Relaxed surfaces of NiPt6Zn2 (Amm2)

Miller indices refer to the conventional cell with roughly a = 3.9 Å, b = 3.9 Å, c = 33.4 Å. A slab's termination, or an adsorbate's site, needn't be the most stable one. Unless it was free, the lattice is the bulk crystal's, which may come from another functional.

A (001) slab (4 Ni, 24 Pt and 8 Zn atoms), relaxed in r2SCAN with the first 28 atoms held:
36
Lattice="3.9176 0 0 0 3.9229 0 0 0 45.8535" pbc="T T F"
Pt 1.959 0 10.703
Pt 0 1.961 10.69
Pt 0 0 12.749
Pt 1.959 1.961 12.763
Ni 1.959 0 14.448
Ni 0 1.961 14.451
Pt 0 0 16.16
Pt 1.959 1.961 16.161
Zn 1.959 0 18.111
Pt 0 1.961 18.115
Pt 0 0 20.033
Pt 1.959 1.961 20.033
Zn 1.959 0 21.95
Pt 0 1.961 21.953
Pt 0 0 23.9
Pt 1.959 1.961 23.901
Zn 1.959 0 25.697
Zn 0 1.961 25.715
Pt 0 0 27.493
Pt 1.959 1.961 27.48
Pt 1.959 0 29.539
Pt 0 1.961 29.553
Ni 0 0 31.238
Ni 1.959 1.961 31.241
Pt 1.959 0 32.95
Pt 0 1.961 32.951
Zn 0 0 34.901
Pt 1.959 1.961 34.905
Pt 1.959 0 7.142
Pt 0 1.961 7.138
Zn 0 0 8.869
Zn 1.959 1.961 8.869
Pt 1.959 0 36.821
Pt 0 1.961 36.821
Zn 0 0 38.745
Pt 1.959 1.961 38.702

A (001) slab with H added as an adsorbate (1 H, 8 Ni, 48 Pt and 16 Zn atoms, net moment 0.3 μB), relaxed in r2SCAN with the first 64 atoms held:
73
Lattice="3.9176 3.9229 0 -3.9176 3.9229 0 0 0 45.8535" pbc="T T F"
Zn 0 0 5.859
Pt -1.959 1.961 5.901
Pt 1.959 1.961 5.901
Zn 0 3.923 5.859
Pt 0 1.961 7.783
Pt -1.959 3.923 7.783
Pt 1.959 3.923 7.783
Pt 0 5.884 7.783
Zn 0 0 9.702
Pt -1.959 1.961 9.699
Pt 1.959 1.961 9.699
Zn 0 3.923 9.702
Pt 0 1.961 11.652
Pt -1.959 3.923 11.653
Pt 1.959 3.923 11.653
Pt 0 5.884 11.652
Ni 0 0 13.366
Ni -1.959 1.961 13.363
Ni 1.959 1.961 13.363
Ni 0 3.923 13.366
Pt 0 1.961 15.051
Pt -1.959 3.923 15.064
Pt 1.959 3.923 15.064
Pt 0 5.884 15.051
Pt 0 0 17.11
Pt -1.959 1.961 17.124
Pt 1.959 1.961 17.124
Pt 0 3.923 17.11
Zn 0 1.961 18.889
Zn -1.959 3.923 18.907
Zn 1.959 3.923 18.907
Zn 0 5.884 18.889
Pt 0 0 20.703
Pt -1.959 1.961 20.702
Pt 1.959 1.961 20.702
Pt 0 3.923 20.703
Pt 0 1.961 22.65
Zn -1.959 3.923 22.654
Zn 1.959 3.923 22.654
Pt 0 5.884 22.65
Pt 0 0 24.57
Pt -1.959 1.961 24.571
Pt 1.959 1.961 24.571
Pt 0 3.923 24.57
Pt 0 1.961 26.489
Zn -1.959 3.923 26.492
Zn 1.959 3.923 26.492
Pt 0 5.884 26.489
Pt 0 0 28.443
Pt -1.959 1.961 28.442
Pt 1.959 1.961 28.442
Pt 0 3.923 28.443
Ni 0 1.961 30.153
Ni -1.959 3.923 30.156
Ni 1.959 3.923 30.156
Ni 0 5.884 30.153
Pt -1.959 1.961 31.841
Pt 1.959 1.961 31.841
Pt 0 0 31.854
Pt 0 3.923 31.854
Pt 0 1.961 33.914
Pt -1.959 3.923 33.9
Pt 1.959 3.923 33.9
Pt 0 5.884 33.914
Zn -1.951 1.969 35.715
Zn 1.966 1.97 35.733
Zn -0.007 3.915 35.716
Zn 3.91 3.916 35.733
Pt 0.005 1.957 37.466
Pt -1.965 3.929 37.462
Pt 1.925 3.957 37.501
Pt 0.037 5.848 37.502
H -0.974 6.864 38.465

A (001) slab with O added as an adsorbate (8 Ni, 1 O, 48 Pt and 16 Zn atoms, net moment 0.1 μB), relaxed in r2SCAN with the first 64 atoms held:
73
Lattice="3.9176 3.9229 0 -3.9176 3.9229 0 0 0 45.8535" pbc="T T F"
Pt 0 1.961 5.888
Pt -1.959 3.923 5.892
Pt 1.959 3.923 5.892
Pt 0 5.884 5.888
Zn 0 0 7.619
Zn -1.959 1.961 7.619
Zn 1.959 1.961 7.619
Zn 0 3.923 7.619
Pt 0 1.961 9.44
Pt 0 5.884 9.44
Pt -1.959 3.923 9.453
Pt 1.959 3.923 9.453
Pt 0 0 11.499
Pt -1.959 1.961 11.513
Pt 1.959 1.961 11.513
Pt 0 3.923 11.499
Ni 0 1.961 13.201
Ni -1.959 3.923 13.198
Ni 1.959 3.923 13.198
Ni 0 5.884 13.201
Pt 0 0 14.91
Pt -1.959 1.961 14.911
Pt 1.959 1.961 14.911
Pt 0 3.923 14.91
Pt 0 1.961 16.865
Zn -1.959 3.923 16.861
Zn 1.959 3.923 16.861
Pt 0 5.884 16.865
Pt 0 0 18.783
Pt -1.959 1.961 18.783
Pt 1.959 1.961 18.783
Pt 0 3.923 18.783
Pt 0 1.961 20.703
Zn -1.959 3.923 20.7
Zn 1.959 3.923 20.7
Pt 0 5.884 20.703
Pt 0 0 22.65
Pt -1.959 1.961 22.651
Pt 1.959 1.961 22.651
Pt 0 3.923 22.65
Zn -1.959 3.923 24.447
Zn 1.959 3.923 24.447
Zn 0 1.961 24.465
Zn 0 5.884 24.465
Pt 0 0 26.243
Pt -1.959 1.961 26.23
Pt 1.959 1.961 26.23
Pt 0 3.923 26.243
Pt 0 1.961 28.303
Pt -1.959 3.923 28.289
Pt 1.959 3.923 28.289
Pt 0 5.884 28.303
Ni 0 0 29.988
Ni -1.959 1.961 29.991
Ni 1.959 1.961 29.991
Ni 0 3.923 29.988
Pt 0 1.961 31.701
Pt -1.959 3.923 31.7
Pt 1.959 3.923 31.7
Pt 0 5.884 31.701
Zn 0 0 33.651
Pt -1.959 1.961 33.655
Pt 1.959 1.961 33.655
Zn 0 3.923 33.651
Pt 0 1.915 35.473
Pt -1.92 3.937 35.57
Pt 1.92 3.937 35.57
Pt 0 5.926 35.666
Zn 0 7.772 37.427
Pt -1.754 2.04 37.503
Pt 1.754 2.04 37.503
Zn 0 4.428 37.652
O 0 2.705 38.474

A (001) slab (8 Ni, 48 Pt and 16 Zn atoms, net moment 0.3 μB), relaxed in r2SCAN with the first 64 atoms held:
72
Lattice="3.9176 3.9229 0 -3.9176 3.9229 0 0 0 45.8535" pbc="T T F"
Pt 0 1.961 5.888
Pt -1.959 3.923 5.892
Pt 1.959 3.923 5.892
Pt 0 5.884 5.888
Zn 0 0 7.619
Zn -1.959 1.961 7.619
Zn 1.959 1.961 7.619
Zn 0 3.923 7.619
Pt 0 1.961 9.44
Pt 0 5.884 9.44
Pt -1.959 3.923 9.453
Pt 1.959 3.923 9.453
Pt 0 0 11.499
Pt -1.959 1.961 11.513
Pt 1.959 1.961 11.513
Pt 0 3.923 11.499
Ni 0 1.961 13.201
Ni -1.959 3.923 13.198
Ni 1.959 3.923 13.198
Ni 0 5.884 13.201
Pt 0 0 14.91
Pt -1.959 1.961 14.911
Pt 1.959 1.961 14.911
Pt 0 3.923 14.91
Pt 0 1.961 16.865
Zn -1.959 3.923 16.861
Zn 1.959 3.923 16.861
Pt 0 5.884 16.865
Pt 0 0 18.783
Pt -1.959 1.961 18.783
Pt 1.959 1.961 18.783
Pt 0 3.923 18.783
Pt 0 1.961 20.703
Zn -1.959 3.923 20.7
Zn 1.959 3.923 20.7
Pt 0 5.884 20.703
Pt 0 0 22.65
Pt -1.959 1.961 22.651
Pt 1.959 1.961 22.651
Pt 0 3.923 22.65
Zn -1.959 3.923 24.447
Zn 1.959 3.923 24.447
Zn 0 1.961 24.465
Zn 0 5.884 24.465
Pt 0 0 26.243
Pt -1.959 1.961 26.23
Pt 1.959 1.961 26.23
Pt 0 3.923 26.243
Pt 0 1.961 28.303
Pt -1.959 3.923 28.289
Pt 1.959 3.923 28.289
Pt 0 5.884 28.303
Ni 0 0 29.988
Ni -1.959 1.961 29.991
Ni 1.959 1.961 29.991
Ni 0 3.923 29.988
Pt 0 1.961 31.701
Pt -1.959 3.923 31.7
Pt 1.959 3.923 31.7
Pt 0 5.884 31.701
Zn 0 0 33.651
Pt -1.959 1.961 33.655
Pt 1.959 1.961 33.655
Zn 0 3.923 33.651
Pt 0 1.962 35.566
Pt -1.956 3.926 35.563
Pt 1.956 3.926 35.563
Pt 0 5.892 35.558
Pt -1.962 1.965 37.437
Pt 1.962 1.965 37.437
Zn 0 3.926 37.48
Zn 0 7.842 37.482
